Relaxed surfaces of H2HfSi2Fe2Mg (P4mm)

Miller indices refer to the conventional cell with roughly a = 3.7 Å, c = 6.5 Å. A slab's termination, or an adsorbate's site, needn't be the most stable one. Unless it was free, the lattice is the bulk crystal's, which may come from another functional.

A (001) slab (4 Fe, 4 H, 2 Hf, 2 Mg and 4 Si atoms, net moment 3.2 μB), relaxed in PBEsol with the first 6 atoms held:
16
Lattice="3.6854 0 0 0 3.6854 0 0 0 27.1205" pbc="T T F"
Si 0 0 12.104
Mg 1.843 1.843 12.961
H 1.843 0 14.159
H 0 1.843 14.159
Hf 0 0 15.061
Si 1.843 1.843 16.118
H 1.843 0 7.519
H 0 1.843 7.519
Hf 0 0 8.404
Si 1.843 1.843 9.464
Fe 1.843 0 10.766
Fe 0 1.843 10.766
Fe 1.843 0 17.392
Fe 0 1.843 17.392
Si 0 0 18.742
Mg 1.843 1.843 19.423
